Relaxed structures from a DFT study of these cases:
- the reaction Mo(NMe2)4 → Mo(NMe2)3* + NMe2* (with one of the surface's OH pulled off it and onto the Mo in the product's settled form, so that the unit has no bond to the surface; Mo(NMe2)4 = tetrakis(dimethylamido)molybdenum) on amorphous Al2O3 with 7.2 OH per nm²
- the reaction O-H* + Mo(NMe2)4 → O-Mo(NMe2)3* + HNMe2 (Mo(NMe2)4 = tetrakis(dimethylamido)molybdenum) on amorphous Al2O3 with 7.2 OH per nm²
- tetrakis(dimethylamido)molybdenum adsorbed on amorphous Al2O3 with 7.2 OH per nm²

They can include metastable forms and reference structures, such as a clean host or a free molecule. Learned potentials proposed many of the starting structures, and made any amorphous part.

A slab (Al36C8H38MoN4O61), relaxed in r2SCAN+rVV10 with the first 52 atoms held:
148
Lattice="10.3634 0 0 -0.0736 10.699 0 0 0 32.5" pbc="T T F"
H 0.559 4.656 6
H 9.607 0.713 6.198
H 5.632 10.403 6.731
O 0.467 5.129 6.828
O 9.748 10.666 6.761
H 9.216 6.821 7.071
O 5.081 10.394 7.52
H 5.85 3.325 7.611
H 1.074 0.032 7.696
O 8.667 6.339 7.703
O 9.895 2.857 7.856
O 7.309 9.059 7.923
O 7.394 1.112 8.008
O 5.21 2.731 8.013
O 2.407 3.369 8.13
Al 9.449 4.684 8.081
Al 1.776 5.05 8.104
O 2.843 6.349 8.106
Al 8.641 10.293 8.097
O 1.708 0.529 8.281
Al 1.059 2.227 8.485
Al 5.694 1.061 8.626
O 7.882 4.029 8.639
O 9.609 8.793 8.656
Al 8.473 2.212 8.85
Al 5.698 9.097 8.78
Al 8.071 7.672 8.858
O 3.776 9.044 9.201
Al 3.864 3.176 9.336
O 0.419 4.942 9.326
O 9.387 0.712 9.424
Al 3.141 7.388 9.432
O 4.031 1.361 9.509
O 6.329 7.542 9.528
Al 2.936 10.63 9.5
O 5.972 10.427 9.972
Al 6.879 4.149 10.114
O 0.801 2.328 10.245
O 5.134 4.168 10.174
Al 10.305 8.272 10.16
O 1.593 7.613 10.329
O 9.011 7.104 10.36
O 7.605 2.534 10.503
O 2.728 4.054 10.619
Al 0.226 0.58 10.739
O 4.096 6.629 10.674
Al 0.954 4.024 10.782
O 1.936 10.629 10.955
O 7.274 5.504 11.122
Al 5.875 6.843 11.183
O 9.971 9.604 11.252
Al 4.009 4.947 11.604
Al 5.907 10.122 11.641
Al 8.892 5.945 11.722
O 10.031 4.53 11.947
Al 8.039 1.828 12.082
Al 1.985 7.257 12.071
O 9.754 1.318 12.226
O 6.38 8.44 12.192
O 4.392 10.534 12.477
O 6.882 0.594 12.564
O 2.473 5.639 12.556
O 5.235 5.967 12.619
O 0.253 7.407 12.629
Al 2.557 10.39 12.686
O 4.53 3.545 12.75
Al 10.1 9.108 12.896
O 2.743 8.524 13.041
O 7.713 3.138 13.214
O 2.311 1.425 13.342
O 8.598 5.946 13.537
O 0.885 10.212 13.535
Al 0.405 1.192 13.729
Al 6.041 3.354 13.744
Al 3.502 2.593 13.838
Al 9.538 4.345 13.813
Al 7.062 8.442 13.875
Al 5.333 0.231 14.013
O 8.816 8.623 13.977
Al 2.252 5.334 14.292
Al 5.146 6.121 14.324
O 0.235 2.902 14.37
Al 9.931 6.992 14.419
O 5.105 1.915 14.506
O 0.527 5.481 14.501
H 1.153 3.252 14.676
O 6.587 9.958 14.722
O 2.625 3.732 14.803
O 6.014 4.68 14.907
O 3.487 6.551 14.859
O 6.485 7.129 14.868
Al 2.854 8.315 14.907
O 3.851 10.012 14.873
O 9.441 0.859 14.98
O 0.977 8.029 15.12
O 8.64 4.134 15.44
Al 7.554 5.604 15.508
Al 8.006 10.614 15.593
H 0.7 8.673 15.782
H 3.819 10.127 15.837
Al 9.118 2.464 15.87
O 8.961 6.805 16.028
H 6.596 1.839 16.248
O 7.499 1.512 16.262
H 8.654 7.716 16.288
H 0.597 5.231 16.646
O 3.055 8.617 16.655
O 8.378 9.341 16.711
H 5.619 4.033 17.149
H 5.142 6.56 17.206
H 2.762 7.939 17.263
O 9.957 2.369 17.37
N 7.034 5.591 17.424
H 1.612 4.081 17.519
H 6.501 7.65 17.463
H 0.365 7.799 17.459
C 1.115 5.055 17.586
H 1.902 5.815 17.715
C 6.089 6.681 17.75
H 8.486 9.406 17.662
H 7.18 3.516 17.821
C 6.43 4.31 17.831
H 10.054 3.189 17.866
H 0.241 9.377 18.26
C 0.269 8.293 18.424
Mo 8.82 6.015 18.591
N 0.167 5.085 18.693
H 6.023 4.381 18.843
H 5.845 6.684 18.817
H 1.178 8.076 19.005
N 9.451 7.8 19.129
H 8.875 3.354 19.874
C 0.868 4.817 19.947
H 1.27 3.796 19.952
H 1.718 5.502 20.07
N 8.055 5.279 20.182
C 9.494 8.276 20.505
H 9.526 9.374 20.518
H 7.238 3.358 20.553
C 8.207 3.872 20.561
H 0.206 4.941 20.802
H 6.893 6.937 20.755
H 0.028 7.922 21.033
H 6.146 5.365 21.095
C 7.096 5.916 21.074
H 8.618 7.959 21.063
H 8.61 3.79 21.579
H 7.48 5.939 22.103

A slab (Al36C8H38MoN4O61), relaxed in r2SCAN+rVV10 with the first 52 atoms held:
148
Lattice="10.3634 0 0 -0.0736 10.699 0 0 0 32.5" pbc="T T F"
H 0.559 4.656 6
H 9.607 0.713 6.198
H 5.632 10.403 6.731
O 0.467 5.129 6.828
O 9.748 10.666 6.761
H 9.216 6.821 7.071
O 5.081 10.394 7.52
H 5.85 3.325 7.611
H 1.074 0.032 7.696
O 8.667 6.339 7.703
O 9.895 2.857 7.856
O 7.309 9.059 7.923
O 7.394 1.112 8.008
O 5.21 2.731 8.013
O 2.407 3.369 8.13
Al 9.449 4.684 8.081
Al 1.776 5.05 8.104
O 2.843 6.349 8.106
Al 8.641 10.293 8.097
O 1.708 0.529 8.281
Al 1.059 2.227 8.485
Al 5.694 1.061 8.626
O 7.882 4.029 8.639
O 9.609 8.793 8.656
Al 8.473 2.212 8.85
Al 5.698 9.097 8.78
Al 8.071 7.672 8.858
O 3.776 9.044 9.201
Al 3.864 3.176 9.336
O 0.419 4.942 9.326
O 9.387 0.712 9.424
Al 3.141 7.388 9.432
O 4.031 1.361 9.509
O 6.329 7.542 9.528
Al 2.936 10.63 9.5
O 5.972 10.427 9.972
Al 6.879 4.149 10.114
O 0.801 2.328 10.245
O 5.134 4.168 10.174
Al 10.305 8.272 10.16
O 1.593 7.613 10.329
O 9.011 7.104 10.36
O 7.605 2.534 10.503
O 2.728 4.054 10.619
Al 0.226 0.58 10.739
O 4.096 6.629 10.674
Al 0.954 4.024 10.782
O 1.936 10.629 10.955
O 7.274 5.504 11.122
Al 5.875 6.843 11.183
O 9.971 9.604 11.252
Al 4.009 4.947 11.604
Al 8.889 5.933 11.69
Al 5.942 10.144 11.666
O 10.063 4.554 11.965
Al 8.076 1.781 12.055
Al 1.971 7.268 12.081
O 9.821 1.376 12.217
O 6.325 8.412 12.173
O 7.236 0.338 12.449
O 4.44 10.571 12.549
O 2.465 5.648 12.576
O 5.232 5.936 12.612
O 0.247 7.446 12.684
Al 2.56 10.37 12.721
O 4.498 3.538 12.771
Al 10.046 9.154 12.895
O 2.732 8.516 13.044
O 7.594 3.027 13.191
O 2.296 1.422 13.347
O 8.62 5.936 13.501
O 0.864 10.209 13.545
Al 0.418 1.2 13.725
Al 3.469 2.59 13.838
Al 5.988 3.288 13.768
Al 9.707 4.386 13.815
Al 7.018 8.527 13.822
O 8.772 8.654 13.979
Al 5.031 0.1 14.259
Al 2.272 5.368 14.318
Al 5.12 6.128 14.306
O 0.296 2.918 14.373
Al 9.95 7.062 14.445
O 5.026 1.87 14.543
O 0.552 5.531 14.562
H 1.221 3.254 14.703
O 2.634 3.753 14.829
O 6.486 7.138 14.766
O 6.479 9.982 14.752
O 6.036 4.692 14.903
O 3.498 6.579 14.888
O 9.422 0.904 14.967
Al 2.815 8.384 14.95
O 3.603 9.981 14.984
Al 7.628 5.638 15.054
O 0.976 8.05 15.199
O 8.641 4.158 15.312
Al 7.948 10.673 15.538
Al 9.085 2.512 15.814
O 8.838 6.757 15.936
O 7.485 1.593 16.223
H 0.954 7.98 16.163
H 6.59 1.935 16.266
H 8.52 7.61 16.295
H 3.432 10.461 16.6
H 2.054 1.705 16.738
O 2.914 8.24 16.84
O 8.305 9.489 16.772
H 5.316 8.035 16.853
H 1.266 0.14 17.025
H 4.415 1.907 16.992
H 3.208 7.339 17.004
O 9.963 2.539 17.304
C 1.995 0.85 17.418
N 3.31 0.19 17.538
H 8.856 9.775 17.502
H 10.179 3.408 17.642
H 5.332 6.454 17.685
H 0.322 8.351 17.721
C 4.37 1.178 17.808
C 5.554 7.532 17.784
H 5.331 0.669 17.902
H 6.635 7.631 17.939
H 0.827 6.69 18.13
H 1.653 1.218 18.384
C 0.567 7.676 18.542
H 4.155 1.703 18.738
N 4.849 8.15 18.9
Mo 3.231 9.227 18.9
H 10.006 7.548 19.121
N 1.601 8.259 19.377
H 5.322 6.556 20.213
C 5.392 7.651 20.158
H 6.455 7.913 20.257
N 3.483 10.371 20.442
H 5.583 10.369 20.439
H 1.499 0.01 20.697
H 1.615 6.632 20.747
C 1.524 7.727 20.734
H 4.933 1.217 20.925
H 2.506 1.46 20.915
C 4.83 0.125 20.984
H 4.854 8.071 21.008
C 2.452 0.374 21.082
H 0.562 7.982 21.2
H 2.319 8.141 21.356
H 4.843 10.552 22.045
H 2.472 0.215 22.169

A slab (Al36C8H38MoN4O61), relaxed in r2SCAN+rVV10 with the first 52 atoms held:
148
Lattice="10.3634 0 0 -0.0736 10.699 0 0 0 32.5" pbc="T T F"
H 0.559 4.656 6
H 9.607 0.713 6.198
H 5.632 10.403 6.731
O 0.467 5.129 6.828
O 9.748 10.666 6.761
H 9.216 6.821 7.071
O 5.081 10.394 7.52
H 5.85 3.325 7.611
H 1.074 0.032 7.696
O 8.667 6.339 7.703
O 9.895 2.857 7.856
O 7.309 9.059 7.923
O 7.394 1.112 8.008
O 5.21 2.731 8.013
O 2.407 3.369 8.13
Al 9.449 4.684 8.081
Al 1.776 5.05 8.104
O 2.843 6.349 8.106
Al 8.641 10.293 8.097
O 1.708 0.529 8.281
Al 1.059 2.227 8.485
Al 5.694 1.061 8.626
O 7.882 4.029 8.639
O 9.609 8.793 8.656
Al 8.473 2.212 8.85
Al 5.698 9.097 8.78
Al 8.071 7.672 8.858
O 3.776 9.044 9.201
Al 3.864 3.176 9.336
O 0.419 4.942 9.326
O 9.387 0.712 9.424
Al 3.141 7.388 9.432
O 4.031 1.361 9.509
O 6.329 7.542 9.528
Al 2.936 10.63 9.5
O 5.972 10.427 9.972
Al 6.879 4.149 10.114
O 0.801 2.328 10.245
O 5.134 4.168 10.174
Al 10.305 8.272 10.16
O 1.593 7.613 10.329
O 9.011 7.104 10.36
O 7.605 2.534 10.503
O 2.728 4.054 10.619
Al 0.226 0.58 10.739
O 4.096 6.629 10.674
Al 0.954 4.024 10.782
O 1.936 10.629 10.955
O 7.274 5.504 11.122
Al 5.875 6.843 11.183
O 9.971 9.604 11.252
Al 4.009 4.947 11.604
Al 5.886 10.117 11.641
Al 8.896 5.937 11.702
O 10.052 4.548 11.95
Al 8.011 1.815 12.088
Al 1.98 7.264 12.082
O 9.74 1.331 12.199
O 6.374 8.448 12.198
O 4.392 10.524 12.505
O 6.886 0.547 12.583
O 2.478 5.651 12.571
O 5.229 5.977 12.627
O 0.249 7.401 12.641
Al 2.555 10.397 12.687
O 4.515 3.566 12.757
Al 10.102 9.11 12.897
O 2.709 8.538 13.069
O 7.625 3.128 13.17
O 2.319 1.42 13.327
O 8.604 5.913 13.516
O 0.869 10.232 13.539
Al 0.395 1.218 13.696
Al 3.502 2.586 13.826
Al 6.008 3.342 13.773
Al 9.668 4.347 13.807
Al 7.064 8.507 13.881
Al 5.375 0.232 14.04
O 8.816 8.603 13.958
O 0.331 2.928 14.289
Al 2.267 5.358 14.314
Al 5.112 6.157 14.332
O 5.084 1.91 14.482
O 0.546 5.51 14.538
Al 9.937 7.02 14.455
H 1.255 3.255 14.621
O 2.656 3.75 14.8
O 6.482 7.149 14.816
O 6.654 9.997 14.807
O 9.382 0.961 14.888
O 6.027 4.72 14.916
O 3.47 6.594 14.889
Al 2.808 8.354 14.948
O 3.929 9.955 14.912
Al 7.626 5.611 15.093
O 0.926 8.057 15.162
O 8.637 4.107 15.338
Al 8.095 10.646 15.667
Al 9.118 2.488 15.903
O 8.842 6.703 15.945
H 0.624 8.644 15.868
H 3.898 10.101 15.872
H 8.594 7.558 16.351
O 7.682 1.471 16.523
O 2.916 8.693 16.696
O 8.748 9.386 16.694
H 2.869 1.083 16.888
H 4.498 1.825 16.957
H 3.06 2.809 17.213
O 10.19 2.554 17.253
H 0.452 3.278 17.298
H 2.498 8.087 17.307
H 7.249 1.57 17.432
C 3.502 1.823 17.407
H 8.91 9.613 17.611
H 6.215 10.007 17.621
H 5.041 8.683 17.695
C 5.824 9.208 18.257
H 5.963 3.69 18.419
H 7.742 3.703 18.361
H 6.652 8.508 18.443
N 3.59 1.552 18.829
H 1.702 0.592 18.921
C 6.869 3.361 18.934
H 8.983 1.69 19.08
N 6.866 1.901 19.054
H 1.68 2.301 19.347
C 2.274 1.381 19.429
N 5.323 9.773 19.499
Mo 5.215 0.989 19.703
C 8.108 1.436 19.693
H 3.797 8.323 19.739
H 8.065 0.351 19.822
H 6.914 3.85 19.918
C 4.627 8.781 20.296
H 2.372 1.125 20.486
H 5.308 7.97 20.595
H 8.246 1.892 20.684
H 3.947 3.221 21.149
H 4.227 9.238 21.203
N 5.059 1.491 21.556
C 4.408 2.715 21.998
H 6.159 10.615 22.287
H 5.118 3.405 22.474
C 5.721 0.807 22.655
H 3.622 2.496 22.735
H 6.458 1.452 23.152
H 4.993 0.496 23.418

A slab (Al36C8H38MoN4O61), relaxed in r2SCAN+rVV10 with the first 52 atoms held:
148
Lattice="10.3634 0 0 -0.0736 10.699 0 0 0 32.5" pbc="T T F"
H 0.559 4.656 6
H 9.607 0.713 6.198
H 5.632 10.403 6.731
O 0.467 5.129 6.828
O 9.748 10.666 6.761
H 9.216 6.821 7.071
O 5.081 10.394 7.52
H 5.85 3.325 7.611
H 1.074 0.032 7.696
O 8.667 6.339 7.703
O 9.895 2.857 7.856
O 7.309 9.059 7.923
O 7.394 1.112 8.008
O 5.21 2.731 8.013
O 2.407 3.369 8.13
Al 9.449 4.684 8.081
Al 1.776 5.05 8.104
O 2.843 6.349 8.106
Al 8.641 10.293 8.097
O 1.708 0.529 8.281
Al 1.059 2.227 8.485
Al 5.694 1.061 8.626
O 7.882 4.029 8.639
O 9.609 8.793 8.656
Al 8.473 2.212 8.85
Al 5.698 9.097 8.78
Al 8.071 7.672 8.858
O 3.776 9.044 9.201
Al 3.864 3.176 9.336
O 0.419 4.942 9.326
O 9.387 0.712 9.424
Al 3.141 7.388 9.432
O 4.031 1.361 9.509
O 6.329 7.542 9.528
Al 2.936 10.63 9.5
O 5.972 10.427 9.972
Al 6.879 4.149 10.114
O 0.801 2.328 10.245
O 5.134 4.168 10.174
Al 10.305 8.272 10.16
O 1.593 7.613 10.329
O 9.011 7.104 10.36
O 7.605 2.534 10.503
O 2.728 4.054 10.619
Al 0.226 0.58 10.739
O 4.096 6.629 10.674
Al 0.954 4.024 10.782
O 1.936 10.629 10.955
O 7.274 5.504 11.122
Al 5.875 6.843 11.183
O 9.971 9.604 11.252
Al 4.009 4.947 11.604
Al 8.879 5.943 11.702
Al 5.931 10.114 11.65
O 10.037 4.549 11.932
Al 8.049 1.812 12.069
Al 1.982 7.283 12.092
O 9.771 1.319 12.226
O 6.39 8.415 12.188
O 4.413 10.521 12.499
O 6.958 0.537 12.564
O 2.471 5.658 12.56
O 5.236 5.964 12.623
O 4.544 3.54 12.738
O 0.268 7.49 12.709
Al 2.567 10.387 12.683
Al 10.077 9.174 12.916
O 2.763 8.529 13.066
O 7.69 3.114 13.184
O 2.34 1.434 13.32
O 8.648 6.028 13.488
O 0.91 10.233 13.526
Al 0.462 1.226 13.71
Al 6.046 3.344 13.741
Al 3.526 2.593 13.827
Al 9.59 4.394 13.782
Al 7.036 8.412 13.88
O 8.758 8.883 14.043
Al 5.295 0.19 14.065
O 0.277 2.94 14.307
Al 2.281 5.344 14.302
Al 5.159 6.1 14.331
O 5.111 1.896 14.5
O 0.558 5.475 14.508
Al 9.991 6.983 14.451
H 1.19 3.282 14.624
O 6.528 9.904 14.744
O 2.666 3.739 14.791
O 6.013 4.659 14.918
O 3.511 6.553 14.873
O 6.493 7.099 14.896
Al 2.853 8.315 14.934
O 3.797 10.025 14.923
O 9.55 0.898 15.004
O 0.998 8.027 15.182
O 8.627 4.137 15.316
Al 8.145 10.459 15.384
Al 7.559 5.572 15.565
Al 9.001 2.471 15.783
O 8.944 6.802 15.95
H 3.804 10.099 15.893
O 7.512 1.391 16.1
H 6.583 1.64 16.083
H 0.851 8.279 16.102
H 8.703 7.671 16.345
H 0.867 4.314 16.677
O 3.049 8.557 16.704
O 8.549 9.395 16.723
H 5.341 4.192 17.245
H 2.07 5.513 17.172
H 5.443 6.569 17.328
H 3.114 7.779 17.257
O 9.55 2.9 17.399
H 6.8 3.215 17.477
C 1.418 4.696 17.523
N 7.145 5.304 17.486
H 8.383 9.689 17.618
H 6.935 7.41 17.744
C 6.295 4.13 17.779
H 2.081 3.906 17.91
C 6.371 6.493 17.912
H 9.852 2.228 18.011
N 0.515 5.204 18.534
Mo 8.96 4.892 18.745
H 9.711 7.737 18.707
H 7.944 1.908 18.912
H 6.089 4.065 18.855
H 6.091 6.43 18.966
H 1.805 6.757 19.176
H 8.239 8.429 19.435
C 1.294 5.866 19.573
C 9.08 7.739 19.595
C 8.403 2.076 19.884
N 8.589 6.394 19.878
H 9.295 1.428 19.977
H 2.073 5.193 19.958
N 8.704 3.485 20.092
H 0.672 6.174 20.411
H 9.659 8.133 20.442
H 7.698 1.735 20.655
H 6.906 7.183 20.893
C 7.694 6.431 21.029
H 7.231 5.458 21.181
C 9.159 3.657 21.467
H 9.484 4.679 21.648
H 10.008 2.993 21.682
H 8.243 6.709 21.94
H 8.366 3.411 22.189

A slab (Al36C8H38MoN4O61), relaxed in r2SCAN+rVV10 with the first 52 atoms held:
148
Lattice="10.3634 0 0 -0.0736 10.699 0 0 0 32.5" pbc="T T F"
H 0.559 4.656 6
H 9.607 0.713 6.198
H 5.632 10.403 6.731
O 0.467 5.129 6.828
O 9.748 10.666 6.761
H 9.216 6.821 7.071
O 5.081 10.394 7.52
H 5.85 3.325 7.611
H 1.074 0.032 7.696
O 8.667 6.339 7.703
O 9.895 2.857 7.856
O 7.309 9.059 7.923
O 7.394 1.112 8.008
O 5.21 2.731 8.013
O 2.407 3.369 8.13
Al 9.449 4.684 8.081
Al 1.776 5.05 8.104
O 2.843 6.349 8.106
Al 8.641 10.293 8.097
O 1.708 0.529 8.281
Al 1.059 2.227 8.485
Al 5.694 1.061 8.626
O 7.882 4.029 8.639
O 9.609 8.793 8.656
Al 8.473 2.212 8.85
Al 5.698 9.097 8.78
Al 8.071 7.672 8.858
O 3.776 9.044 9.201
Al 3.864 3.176 9.336
O 0.419 4.942 9.326
O 9.387 0.712 9.424
Al 3.141 7.388 9.432
O 4.031 1.361 9.509
O 6.329 7.542 9.528
Al 2.936 10.63 9.5
O 5.972 10.427 9.972
Al 6.879 4.149 10.114
O 0.801 2.328 10.245
O 5.134 4.168 10.174
Al 10.305 8.272 10.16
O 1.593 7.613 10.329
O 9.011 7.104 10.36
O 7.605 2.534 10.503
O 2.728 4.054 10.619
Al 0.226 0.58 10.739
O 4.096 6.629 10.674
Al 0.954 4.024 10.782
O 1.936 10.629 10.955
O 7.274 5.504 11.122
Al 5.875 6.843 11.183
O 9.971 9.604 11.252
Al 4.009 4.947 11.604
Al 5.907 10.122 11.641
Al 8.892 5.945 11.723
O 10.031 4.53 11.947
Al 8.04 1.828 12.082
Al 1.984 7.258 12.071
O 9.754 1.319 12.227
O 6.38 8.44 12.192
O 4.391 10.534 12.477
O 6.881 0.594 12.564
O 2.472 5.64 12.555
O 5.234 5.967 12.62
O 0.253 7.406 12.628
O 4.531 3.544 12.748
Al 2.556 10.39 12.686
Al 10.1 9.107 12.895
O 2.742 8.524 13.041
O 7.714 3.137 13.216
O 2.31 1.425 13.341
O 8.597 5.946 13.538
O 0.884 10.212 13.536
Al 0.405 1.192 13.731
Al 6.041 3.353 13.745
Al 3.502 2.592 13.835
Al 9.537 4.344 13.814
Al 7.061 8.441 13.874
Al 5.332 0.231 14.013
O 8.815 8.621 13.976
Al 2.252 5.334 14.29
Al 5.146 6.121 14.324
O 0.236 2.901 14.374
Al 9.93 6.991 14.419
O 5.104 1.914 14.505
O 0.526 5.48 14.5
H 1.154 3.252 14.676
O 6.586 9.957 14.721
O 2.628 3.733 14.799
O 6.013 4.679 14.908
O 3.486 6.551 14.858
O 6.485 7.128 14.869
Al 2.853 8.315 14.906
O 3.851 10.012 14.872
O 9.44 0.859 14.982
O 0.977 8.029 15.118
O 8.639 4.133 15.44
Al 7.552 5.604 15.508
Al 8.004 10.614 15.592
H 0.699 8.675 15.779
H 3.819 10.127 15.837
Al 9.114 2.463 15.872
O 8.96 6.805 16.03
O 7.495 1.512 16.255
H 6.591 1.838 16.254
H 8.652 7.717 16.287
H 0.607 5.216 16.638
O 3.055 8.616 16.655
O 8.372 9.338 16.71
H 5.625 4.024 17.156
H 5.137 6.549 17.208
H 2.767 7.935 17.261
O 9.943 2.366 17.378
N 7.033 5.589 17.424
H 0.379 7.797 17.446
H 1.619 4.073 17.525
H 6.49 7.646 17.469
C 1.123 5.049 17.58
H 1.911 5.809 17.702
H 8.496 9.399 17.659
H 7.193 3.516 17.822
C 6.438 4.305 17.834
C 6.083 6.674 17.753
H 10.056 3.187 17.868
H 0.257 9.379 18.242
C 0.28 8.294 18.409
Mo 8.825 6.022 18.578
N 0.172 5.092 18.684
H 6.035 4.376 18.849
H 5.838 6.672 18.82
H 1.187 8.076 18.993
N 9.458 7.808 19.112
H 8.904 3.361 19.88
C 0.871 4.848 19.944
H 1.286 3.832 19.964
H 1.711 5.546 20.058
N 8.075 5.284 20.175
C 9.499 8.291 20.485
H 9.542 9.388 20.494
H 7.271 3.362 20.565
C 8.237 3.881 20.565
H 6.902 6.938 20.743
H 0.207 4.976 20.795
H 0.028 7.93 21.019
H 8.618 7.984 21.041
H 6.183 5.361 21.122
C 7.123 5.924 21.074
H 8.643 3.81 21.582
H 7.527 5.97 22.094

A slab (Al36C8H38MoN4O61), relaxed in r2SCAN+rVV10 with the first 52 atoms held:
148
Lattice="10.3634 0 0 -0.0736 10.699 0 0 0 32.5" pbc="T T F"
H 0.559 4.656 6
H 9.607 0.713 6.198
H 5.632 10.403 6.731
O 0.467 5.129 6.828
O 9.748 10.666 6.761
H 9.216 6.821 7.071
O 5.081 10.394 7.52
H 5.85 3.325 7.611
H 1.074 0.032 7.696
O 8.667 6.339 7.703
O 9.895 2.857 7.856
O 7.309 9.059 7.923
O 7.394 1.112 8.008
O 5.21 2.731 8.013
O 2.407 3.369 8.13
Al 9.449 4.684 8.081
Al 1.776 5.05 8.104
O 2.843 6.349 8.106
Al 8.641 10.293 8.097
O 1.708 0.529 8.281
Al 1.059 2.227 8.485
Al 5.694 1.061 8.626
O 7.882 4.029 8.639
O 9.609 8.793 8.656
Al 8.473 2.212 8.85
Al 5.698 9.097 8.78
Al 8.071 7.672 8.858
O 3.776 9.044 9.201
Al 3.864 3.176 9.336
O 0.419 4.942 9.326
O 9.387 0.712 9.424
Al 3.141 7.388 9.432
O 4.031 1.361 9.509
O 6.329 7.542 9.528
Al 2.936 10.63 9.5
O 5.972 10.427 9.972
Al 6.879 4.149 10.114
O 0.801 2.328 10.245
O 5.134 4.168 10.174
Al 10.305 8.272 10.16
O 1.593 7.613 10.329
O 9.011 7.104 10.36
O 7.605 2.534 10.503
O 2.728 4.054 10.619
Al 0.226 0.58 10.739
O 4.096 6.629 10.674
Al 0.954 4.024 10.782
O 1.936 10.629 10.955
O 7.274 5.504 11.122
Al 5.875 6.843 11.183
O 9.971 9.604 11.252
Al 4.009 4.947 11.604
Al 8.887 5.938 11.693
Al 5.951 10.143 11.664
O 10.066 4.566 11.97
Al 8.072 1.78 12.055
Al 1.958 7.263 12.079
O 9.819 1.387 12.205
O 6.329 8.408 12.174
O 7.251 0.325 12.453
O 4.45 10.576 12.536
O 2.454 5.641 12.57
O 5.233 5.937 12.611
O 0.236 7.454 12.695
Al 2.569 10.372 12.742
O 4.494 3.546 12.776
Al 10.047 9.166 12.9
O 2.726 8.504 13.04
O 7.576 3.018 13.189
O 2.292 1.444 13.321
O 8.621 5.955 13.506
O 0.862 10.23 13.539
Al 0.426 1.226 13.701
Al 3.466 2.594 13.838
Al 5.981 3.291 13.772
Al 9.723 4.409 13.821
Al 7.006 8.528 13.826
O 8.762 8.699 14.003
Al 5.022 0.108 14.25
Al 2.275 5.361 14.312
Al 5.116 6.13 14.303
O 0.307 2.941 14.359
O 5.021 1.874 14.546
Al 9.95 7.081 14.469
O 0.563 5.563 14.575
H 1.234 3.264 14.7
O 2.636 3.753 14.836
O 6.472 7.145 14.779
O 6.462 9.981 14.759
O 9.428 0.927 14.933
O 6.032 4.697 14.905
O 3.488 6.574 14.868
Al 2.82 8.389 14.938
O 3.531 10.033 14.907
Al 7.622 5.64 15.052
O 0.952 8.121 15.219
O 8.639 4.159 15.298
Al 7.987 10.643 15.488
Al 9.071 2.51 15.807
O 8.824 6.755 15.937
H 0.661 8.6 16.004
O 7.503 1.541 16.234
H 6.6 1.862 16.276
H 8.523 7.603 16.322
H 2.105 1.741 16.63
H 3.356 10.456 16.571
O 8.467 9.469 16.701
O 3.135 8.249 16.767
H 3.454 7.354 16.911
H 1.174 0.273 16.99
H 4.447 1.828 17.082
H 5.504 8.322 17.149
H 1.315 6.886 17.222
C 1.97 0.927 17.349
O 9.944 2.573 17.3
N 3.22 0.161 17.509
H 10.21 3.45 17.575
H 8.623 9.789 17.591
H 5.259 0.481 17.939
C 4.336 1.058 17.855
H 5.577 6.748 17.98
C 5.659 7.841 18.111
H 1.659 1.368 18.294
C 1.081 6.709 18.265
H -0.011 6.64 18.359
H 6.69 8.043 18.43
H 1.494 5.73 18.558
H 4.137 1.548 18.807
Mo 2.98 9.136 18.839
N 1.598 7.771 19.115
N 4.727 8.344 19.116
H 0.715 10.405 20.135
H 5.145 6.747 20.443
C 5.11 7.845 20.431
N 2.803 10.305 20.374
C 1.238 7.471 20.5
H 0.145 7.466 20.619
H 1.532 1.232 20.66
H 6.11 8.204 20.714
C 1.575 0.139 20.757
H 1.599 6.476 20.796
H 4.835 10.591 20.81
H 3.894 1.322 21.106
C 3.933 0.225 21.16
H 1.654 8.204 21.189
H 4.398 8.173 21.189
H 1.279 10.596 21.806
H 3.756 10.656 22.22
